Relaxed structures from a DFT study of S on Mo's site at the 1/2⟨111⟩ 71° mixed dislocation in Mo (Im-3m)

They can include metastable forms and reference structures, such as a clean host or a free molecule. Learned potentials proposed many of the starting structures, and made any amorphous part.

The defect in the dipole's cell (Mo608S), relaxed in PBEsol with the first 423 atoms held:
609
Lattice="37.2058 0 -0.4518 1.2365 31.0146 0.4354 0 0 8.1315" pbc="T T T"
Mo 25.064 1.937 -0.149
Mo 32.927 1.933 -0.083
Mo 28.993 4.07 -0.117
Mo 36.82 4.25 -0.085
Mo 21.181 4.267 -0.144
Mo 25.13 6.333 -0.12
Mo 32.86 6.316 -0.112
Mo 17.371 6.608 -0.111
Mo 28.992 8.49 -0.117
Mo 36.648 8.634 -0.127
Mo 21.357 8.67 -0.1
Mo 13.905 9.036 0.001
Mo 17.725 11.089 -0.047
Mo 14.124 13.567 0.037
Mo 17.855 15.637 0.018
Mo 10.41 11.468 0.111
Mo 10.399 15.875 0.106
Mo 22.092 26.64 0.133
Mo 6.924 9.01 0.228
Mo 6.688 13.537 0.182
Mo 22.271 30.952 0.219
Mo 3.434 6.584 0.337
Mo 3.089 11.046 0.273
Mo 30.23 30.675 0.32
Mo 3.693 2.279 0.429
Mo 7.634 4.643 0.438
Mo 38.205 30.953 0.424
Mo 7.77 0.3 0.521
Mo 15.705 0.194 0.643
Mo 11.747 2.535 0.604
Mo 19.779 2.158 0.719
Mo 15.888 4.507 0.737
Mo 11.963 6.821 0.708
Mo 27.685 1.873 0.775
Mo 35.569 2.031 0.842
Mo 31.592 4.093 0.797
Mo 23.794 4.17 0.767
Mo 27.705 6.286 0.785
Mo 35.445 6.386 0.794
Mo 19.969 6.503 0.786
Mo 31.546 8.502 0.784
Mo 23.896 8.584 0.795
Mo 16.336 8.886 0.841
Mo 20.198 10.967 0.831
Mo 16.582 13.432 0.902
Mo 5.072 28.987 0.946
Mo 9.275 9.206 1.041
Mo 12.848 11.391 0.952
Mo 9.16 13.642 1.036
Mo 12.898 15.846 0.98
Mo 16.654 17.957 0.961
Mo 9.136 18.08 1.014
Mo 5.331 20.204 1.024
Mo 12.914 20.298 0.997
Mo 16.745 22.435 0.993
Mo 9.094 22.517 1.004
Mo 20.672 24.516 1.003
Mo 5.196 24.632 0.994
Mo 12.935 24.733 1.003
Mo 1.182 26.657 0.961
Mo 16.847 26.849 1.021
Mo 9.049 26.926 0.991
Mo 12.955 29.146 1.013
Mo 5.542 11.198 1.137
Mo 5.418 15.718 1.07
Mo 20.862 28.861 1.069
Mo 24.936 30.825 1.146
Mo 6.079 6.699 1.244
Mo 1.978 8.735 1.219
Mo 2.253 4.361 1.279
Mo 32.871 30.719 1.268
Mo 2.436 0.066 1.365
Mo 6.379 2.417 1.367
Mo 36.948 28.74 1.36
Mo 10.411 0.344 1.469
Mo 10.405 4.759 1.465
Mo 18.37 0.067 1.57
Mo 22.428 2.039 1.639
Mo 14.434 2.425 1.569
Mo 30.302 1.872 1.702
Mo 26.396 4.1 1.68
Mo 34.199 4.157 1.712
Mo 18.549 4.379 1.656
Mo 30.28 6.28 1.691
Mo 22.553 6.41 1.687
Mo 14.726 6.717 1.691
Mo 26.442 8.519 1.693
Mo 34.1 8.553 1.686
Mo 18.83 8.77 1.719
Mo 22.694 10.862 1.719
Mo 15.277 11.234 1.798
Mo 19.039 13.299 1.776
Mo 19.135 17.845 1.843
Mo 11.562 9.219 1.891
Mo 11.65 13.653 1.893
Mo 7.902 15.827 1.942
Mo 15.384 15.757 1.855
Mo 11.649 18.09 1.903
Mo 15.437 20.244 1.889
Mo 7.852 20.278 1.916
Mo 19.283 22.349 1.888
Mo 3.993 22.384 1.915
Mo 11.648 22.529 1.905
Mo 7.78 24.703 1.9
Mo 15.511 24.686 1.909
Mo 3.821 26.769 1.873
Mo 19.46 26.752 1.932
Mo 11.648 26.949 1.905
Mo 7.714 29.086 1.871
Mo 15.577 29.082 1.937
Mo 7.973 11.368 1.982
Mo 4.231 13.387 2.03
Mo 4.138 17.908 1.959
Mo 23.527 28.731 1.992
Mo 0.83 6.478 2.149
Mo 4.482 8.855 2.097
Mo 0.609 10.919 2.105
Mo 27.591 30.718 2.084
Mo 1.02 2.149 2.216
Mo 4.919 4.491 2.198
Mo 8.834 6.815 2.218
Mo 35.532 30.827 2.206
Mo 5.109 0.192 2.293
Mo 9.07 2.532 2.331
Mo 13.05 0.301 2.416
Mo 17.114 2.289 2.507
Mo 13.177 4.653 2.495
Mo 25.064 1.937 2.562
Mo 32.927 1.933 2.628
Mo 28.993 4.07 2.593
Mo 36.82 4.25 2.625
Mo 21.181 4.267 2.567
Mo 25.13 6.333 2.59
Mo 32.86 6.316 2.599
Mo 17.371 6.608 2.6
Mo 28.992 8.49 2.594
Mo 36.648 8.634 2.584
Mo 21.357 8.67 2.61
Mo 13.905 9.036 2.712
Mo 17.725 11.089 2.663
Mo 14.124 13.567 2.748
Mo 17.855 15.637 2.729
Mo 2.414 28.87 2.735
Mo 10.41 11.467 2.822
Mo 10.399 15.875 2.816
Mo 6.629 18.014 2.839
Mo 14.158 18.044 2.789
Mo 17.947 20.157 2.78
Mo 10.383 20.311 2.812
Mo 6.541 22.465 2.813
Mo 14.199 22.5 2.805
Mo 2.604 24.541 2.802
Mo 18.088 24.609 2.811
Mo 10.36 24.739 2.807
Mo 22.092 26.64 2.843
Mo 6.441 26.862 2.786
Mo 14.244 26.919 2.819
Mo 10.339 29.147 2.796
Mo 6.924 9.01 2.939
Mo 6.688 13.537 2.893
Mo 18.212 28.98 2.86
Mo 22.271 30.952 2.93
Mo 3.434 6.584 3.047
Mo 3.089 11.046 2.983
Mo 30.23 30.675 3.031
Mo 3.693 2.279 3.139
Mo 7.634 4.643 3.148
Mo 38.205 30.953 3.135
Mo 7.77 0.3 3.232
Mo 11.747 2.535 3.315
Mo 15.705 0.194 3.353
Mo 19.779 2.158 3.43
Mo 15.888 4.507 3.448
Mo 11.963 6.821 3.419
Mo 27.685 1.873 3.485
Mo 31.592 4.093 3.508
Mo 23.794 4.17 3.477
Mo 27.705 6.286 3.495
Mo 35.445 6.386 3.505
Mo 19.969 6.503 3.497
Mo 31.546 8.502 3.495
Mo 23.896 8.584 3.505
Mo 20.198 10.967 3.542
Mo 35.569 2.031 3.553
Mo 16.336 8.886 3.552
Mo 16.582 13.432 3.612
Mo 12.848 11.391 3.662
Mo 9.16 13.642 3.746
Mo 12.898 15.846 3.691
Mo 16.654 17.957 3.672
Mo 9.136 18.08 3.725
Mo 5.331 20.204 3.735
Mo 12.914 20.298 3.707
Mo 16.745 22.435 3.704
Mo 9.094 22.517 3.714
Mo 20.672 24.516 3.713
Mo 5.196 24.632 3.704
Mo 12.935 24.733 3.714
Mo 1.182 26.657 3.671
Mo 16.847 26.849 3.732
Mo 9.049 26.926 3.701
Mo 5.072 28.987 3.657
Mo 12.955 29.146 3.724
Mo 9.274 9.205 3.752
Mo 5.542 11.198 3.848
Mo 5.418 15.718 3.78
Mo 20.862 28.861 3.78
Mo 1.978 8.735 3.929
Mo 24.936 30.825 3.857
Mo 2.253 4.361 3.99
Mo 6.079 6.699 3.954
Mo 32.871 30.719 3.978
Mo 2.436 0.066 4.075
Mo 6.379 2.417 4.078
Mo 36.948 28.74 4.071
Mo 10.411 0.344 4.179
Mo 10.405 4.759 4.176
Mo 18.37 0.067 4.28
Mo 22.428 2.039 4.349
Mo 14.434 2.425 4.279
Mo 30.302 1.872 4.413
Mo 26.396 4.1 4.39
Mo 34.199 4.157 4.423
Mo 18.549 4.379 4.367
Mo 30.28 6.28 4.402
Mo 22.553 6.41 4.398
Mo 14.726 6.717 4.402
Mo 26.442 8.519 4.404
Mo 34.1 8.553 4.396
Mo 18.83 8.77 4.429
Mo 22.694 10.862 4.429
Mo 15.277 11.234 4.509
Mo 19.039 13.299 4.487
Mo 11.562 9.219 4.602
Mo 11.65 13.653 4.603
Mo 15.384 15.757 4.565
Mo 19.135 17.845 4.553
Mo 11.649 18.09 4.613
Mo 15.437 20.244 4.6
Mo 7.852 20.278 4.627
Mo 19.283 22.349 4.599
Mo 3.993 22.384 4.626
Mo 11.648 22.529 4.616
Mo 7.78 24.703 4.61
Mo 15.511 24.686 4.619
Mo 3.821 26.769 4.584
Mo 19.46 26.752 4.642
Mo 11.648 26.949 4.616
Mo 7.714 29.086 4.581
Mo 15.577 29.082 4.647
Mo 7.973 11.368 4.693
Mo 4.231 13.387 4.741
Mo 7.902 15.827 4.653
Mo 4.138 17.908 4.669
Mo 23.527 28.731 4.703
Mo 4.482 8.855 4.808
Mo 0.609 10.919 4.816
Mo 27.591 30.718 4.794
Mo 1.02 2.149 4.926
Mo 4.919 4.491 4.909
Mo 0.83 6.478 4.86
Mo 8.834 6.815 4.928
Mo 35.532 30.827 4.917
Mo 5.109 0.192 5.004
Mo 9.07 2.532 5.041
Mo 13.05 0.301 5.126
Mo 17.114 2.289 5.218
Mo 13.177 4.653 5.205
Mo 25.064 1.937 5.272
Mo 32.927 1.933 5.338
Mo 28.993 4.07 5.304
Mo 36.82 4.25 5.336
Mo 21.181 4.267 5.277
Mo 25.13 6.333 5.301
Mo 32.86 6.316 5.309
Mo 17.371 6.608 5.31
Mo 28.992 8.49 5.304
Mo 36.648 8.634 5.294
Mo 21.357 8.67 5.321
Mo 13.905 9.036 5.422
Mo 17.725 11.089 5.374
Mo 17.855 15.637 5.439
Mo 2.414 28.87 5.445
Mo 10.41 11.467 5.532
Mo 14.124 13.567 5.459
Mo 10.399 15.875 5.527
Mo 14.158 18.044 5.5
Mo 17.947 20.157 5.49
Mo 10.383 20.311 5.522
Mo 6.541 22.465 5.524
Mo 14.199 22.5 5.516
Mo 2.604 24.541 5.512
Mo 18.088 24.609 5.522
Mo 10.36 24.739 5.518
Mo 6.441 26.862 5.497
Mo 14.244 26.919 5.529
Mo 10.339 29.147 5.507
Mo 6.924 9.01 5.649
Mo 6.688 13.537 5.603
Mo 6.629 18.014 5.55
Mo 22.092 26.64 5.554
Mo 18.212 28.98 5.57
Mo 22.271 30.952 5.64
Mo 3.089 11.046 5.694
Mo 30.23 30.675 5.741
Mo 3.693 2.279 5.85
Mo 3.434 6.584 5.758
Mo 38.205 30.953 5.845
Mo 7.77 0.3 5.942
Mo 7.634 4.642 5.859
Mo 11.747 2.535 6.025
Mo 15.705 0.194 6.064
Mo 19.779 2.158 6.14
Mo 11.963 6.821 6.129
Mo 27.685 1.873 6.196
Mo 31.592 4.093 6.218
Mo 23.794 4.17 6.188
Mo 15.888 4.507 6.158
Mo 27.705 6.286 6.206
Mo 35.445 6.386 6.215
Mo 19.969 6.503 6.207
Mo 31.546 8.502 6.205
Mo 23.896 8.584 6.216
Mo 35.569 2.031 6.263
Mo 16.336 8.886 6.262
Mo 20.198 10.967 6.252
Mo 16.582 13.432 6.323
Mo 12.848 11.39 6.373
Mo 12.898 15.846 6.401
Mo 16.654 17.957 6.382
Mo 9.136 18.08 6.435
Mo 5.331 20.204 6.445
Mo 12.914 20.298 6.418
Mo 16.745 22.435 6.415
Mo 9.094 22.517 6.425
Mo 20.672 24.516 6.424
Mo 5.196 24.632 6.415
Mo 12.935 24.733 6.424
Mo 1.182 26.657 6.382
Mo 16.847 26.849 6.442
Mo 9.049 26.926 6.412
Mo 5.072 28.987 6.367
Mo 12.955 29.146 6.434
Mo 9.274 9.206 6.463
Mo 9.16 13.642 6.457
Mo 5.418 15.718 6.491
Mo 20.862 28.861 6.49
Mo 1.978 8.735 6.64
Mo 5.542 11.198 6.558
Mo 24.936 30.826 6.567
Mo 2.253 4.361 6.7
Mo 6.079 6.699 6.665
Mo 32.871 30.719 6.689
Mo 2.436 0.066 6.786
Mo 6.379 2.417 6.789
Mo 36.948 28.74 6.781
Mo 10.411 0.344 6.89
Mo 10.405 4.758 6.887
Mo 18.37 0.067 6.991
Mo 14.434 2.425 6.99
Mo 30.302 1.872 7.124
Mo 22.428 2.039 7.06
Mo 26.396 4.1 7.101
Mo 34.199 4.157 7.134
Mo 18.549 4.379 7.078
Mo 30.28 6.28 7.113
Mo 22.553 6.41 7.109
Mo 14.726 6.717 7.113
Mo 26.442 8.519 7.115
Mo 34.1 8.553 7.107
Mo 18.83 8.77 7.14
Mo 22.694 10.862 7.14
Mo 15.277 11.234 7.22
Mo 19.039 13.299 7.198
Mo 11.562 9.219 7.313
Mo 11.65 13.653 7.314
Mo 15.384 15.757 7.276
Mo 19.135 17.845 7.264
Mo 11.649 18.09 7.324
Mo 15.437 20.244 7.311
Mo 7.852 20.278 7.338
Mo 19.283 22.349 7.31
Mo 3.993 22.384 7.337
Mo 11.648 22.529 7.327
Mo 7.78 24.703 7.321
Mo 15.511 24.686 7.33
Mo 3.821 26.769 7.295
Mo 11.648 26.949 7.327
Mo 7.714 29.086 7.292
Mo 7.973 11.368 7.404
Mo 7.902 15.827 7.364
Mo 4.138 17.908 7.38
Mo 19.46 26.752 7.353
Mo 23.527 28.731 7.413
Mo 15.577 29.082 7.358
Mo 4.482 8.855 7.519
Mo 0.609 10.919 7.527
Mo 4.231 13.387 7.452
Mo 27.591 30.718 7.504
Mo 1.02 2.149 7.637
Mo 4.919 4.491 7.62
Mo 0.83 6.478 7.571
Mo 8.834 6.815 7.639
Mo 35.532 30.827 7.627
Mo 5.109 0.192 7.715
Mo 13.05 0.301 7.837
Mo 9.07 2.532 7.752
Mo 17.114 2.289 7.929
Mo 13.177 4.653 7.916
Mo 14.158 18.044 8.211
Mo 17.947 20.157 8.201
Mo 10.383 20.311 8.233
Mo 6.541 22.465 8.235
Mo 14.199 22.5 8.227
Mo 2.604 24.541 8.223
Mo 18.088 24.609 8.233
Mo 10.36 24.739 8.229
Mo 6.441 26.862 8.208
Mo 14.244 26.919 8.24
Mo 2.414 28.87 8.156
Mo 10.339 29.147 8.218
Mo 6.629 18.014 8.261
Mo 18.212 28.98 8.281
Mo 36.501 13.113 -0.171
Mo 32.736 15.192 -0.159
Mo 32.789 10.742 -0.128
Mo 25.204 10.776 -0.1
Mo 28.992 12.931 -0.113
Mo 21.508 13.176 -0.054
Mo 25.262 15.268 -0.064
Mo 21.608 17.723 0.013
Mo 25.379 19.788 -0.014
Mo 21.816 22.248 0.07
Mo 25.919 24.3 0.098
Mo 2.948 15.583 0.2
Mo 26.206 28.594 0.22
Mo 30.239 26.256 0.324
Mo 34.26 28.601 0.421
Mo 34.561 24.316 0.543
Mo 35.075 19.818 0.645
Mo 35.219 15.306 0.716
Mo 27.727 10.721 0.792
Mo 35.309 10.816 0.763
Mo 31.504 12.939 0.773
Mo 23.989 13.065 0.828
Mo 27.751 15.187 0.807
Mo 31.489 17.345 0.776
Mo 31.348 21.884 0.777
Mo 20.322 15.511 0.895
Mo 24.067 17.589 0.888
Mo 27.776 19.62 0.87
Mo 24.314 22.133 0.949
Mo 20.447 20.052 0.957
Mo 1.453 22.282 1.021
Mo 1.66 17.779 1.081
Mo 28.688 24.17 1.07
Mo 24.756 26.51 1.052
Mo 1.77 13.244 1.158
Mo 28.895 28.481 1.185
Mo 33.005 26.373 1.349
Mo 37.54 19.974 1.514
Mo 37.204 24.432 1.451
Mo 37.687 15.442 1.587
Mo 33.947 17.491 1.603
Mo 33.707 21.999 1.557
Mo 30.257 10.708 1.688
Mo 26.482 12.975 1.713
Mo 34.009 13.009 1.658
Mo 30.237 15.141 1.685
Mo 30.229 19.547 1.652
Mo 22.789 15.385 1.772
Mo 26.524 17.448 1.757
Mo 22.929 19.931 1.836
Mo 26.75 21.991 1.786
Mo 23.274 24.41 1.9
Mo 27.466 26.366 2.003
Mo 31.57 28.486 2.169
Mo 31.824 24.197 2.279
Mo 35.722 26.526 2.301
Mo 36.151 22.158 2.401
Mo 36.502 13.113 2.538
Mo 36.401 17.639 2.467
Mo 32.648 19.658 2.489
Mo 32.788 10.741 2.581
Mo 25.205 10.778 2.61
Mo 28.989 12.935 2.594
Mo 32.732 15.2 2.552
Mo 25.266 15.268 2.645
Mo 28.997 17.372 2.598
Mo 29.082 21.783 2.596
Mo 21.507 13.175 2.656
Mo 21.606 17.723 2.723
Mo 25.385 19.786 2.704
Mo 2.82 20.099 2.846
Mo 21.815 22.248 2.781
Mo 25.923 24.297 2.81
Mo 2.948 15.583 2.91
Mo 26.209 28.591 2.93
Mo 30.235 26.247 3.032
Mo 34.26 28.6 3.132
Mo 34.553 24.316 3.254
Mo 35.212 15.306 3.428
Mo 35.078 19.82 3.36
Mo 27.728 10.72 3.504
Mo 35.308 10.817 3.475
Mo 31.507 12.945 3.487
Mo 23.987 13.065 3.54
Mo 27.749 15.18 3.523
Mo 31.474 17.383 3.473
Mo 31.364 21.798 3.468
Mo 20.323 15.512 3.606
Mo 24.069 17.595 3.601
Mo 27.813 19.634 3.576
Mo 20.45 20.052 3.669
Mo 24.313 22.128 3.659
Mo 1.453 22.283 3.733
Mo 1.66 17.779 3.793
Mo 28.657 24.19 3.793
Mo 24.754 26.51 3.762
Mo 1.769 13.244 3.869
Mo 28.895 28.482 3.894
Mo 33.006 26.377 4.062
Mo 37.539 19.973 4.227
Mo 37.203 24.433 4.163
Mo 37.687 15.44 4.297
Mo 33.945 17.479 4.312
Mo 33.706 22.016 4.271
Mo 30.258 10.709 4.397
Mo 26.485 12.979 4.423
Mo 34.012 13.004 4.368
Mo 30.245 15.141 4.392
Mo 30.233 19.549 4.414
Mo 22.789 15.386 4.482
Mo 26.522 17.46 4.466
Mo 22.928 19.932 4.548
Mo 26.748 21.973 4.501
Mo 23.273 24.409 4.611
Mo 27.467 26.362 4.716
Mo 31.57 28.484 4.877
Mo 31.794 24.18 5
Mo 35.72 26.526 5.011
Mo 36.15 22.163 5.111
Mo 36.5 13.114 5.25
Mo 36.403 17.633 5.179
Mo 32.685 19.645 5.195
Mo 32.788 10.742 5.293
Mo 25.204 10.777 5.321
Mo 28.992 12.929 5.308
Mo 32.73 15.207 5.268
Mo 28.981 17.333 5.295
Mo 29.1 21.867 5.288
Mo 21.506 13.176 5.368
Mo 25.26 15.267 5.358
Mo 21.607 17.723 5.435
Mo 25.388 19.784 5.42
Mo 21.815 22.248 5.493
Mo 25.916 24.297 5.521
Mo 2.948 15.582 5.621
Mo 2.822 20.1 5.557
Mo 26.209 28.592 5.641
Mo 30.232 26.256 5.742
Mo 34.263 28.602 5.842
Mo 34.556 24.318 5.965
Mo 35.216 15.307 6.138
Mo 35.083 19.821 6.078
Mo 27.726 10.722 6.214
Mo 35.31 10.815 6.185
Mo 31.503 12.941 6.195
Mo 23.988 13.065 6.249
Mo 27.744 15.171 6.234
Mo 31.453 17.403 6.183
Mo 31.352 21.748 6.182
Mo 20.323 15.512 6.316
Mo 24.073 17.592 6.311
Mo 27.88 19.613 6.284
Mo 20.446 20.052 6.378
Mo 24.322 22.131 6.37
Mo 1.451 22.282 6.443
Mo 1.659 17.779 6.503
Mo 28.678 24.199 6.532
Mo 24.755 26.51 6.473
Mo 1.769 13.244 6.579
Mo 28.895 28.482 6.607
Mo 33.003 26.373 6.768
Mo 37.54 19.974 6.939
Mo 37.204 24.432 6.873
Mo 37.686 15.441 7.008
Mo 33.932 17.492 7.025
Mo 33.691 22.004 6.981
Mo 30.258 10.708 7.108
Mo 26.485 12.981 7.135
Mo 34.009 13.011 7.076
Mo 30.241 15.15 7.104
S 30.232 19.584 7.097
Mo 22.79 15.386 7.193
Mo 26.537 17.461 7.176
Mo 26.766 21.979 7.211
Mo 22.927 19.932 7.255
Mo 23.272 24.408 7.321
Mo 27.469 26.361 7.429
Mo 31.57 28.485 7.588
Mo 31.808 24.209 7.672
Mo 35.72 26.526 7.722
Mo 36.144 22.161 7.822
Mo 36.397 17.636 7.888
Mo 32.581 19.638 7.912
Mo 29.017 17.388 8.021
Mo 29.1 21.727 8.013
Mo 2.823 20.1 8.267
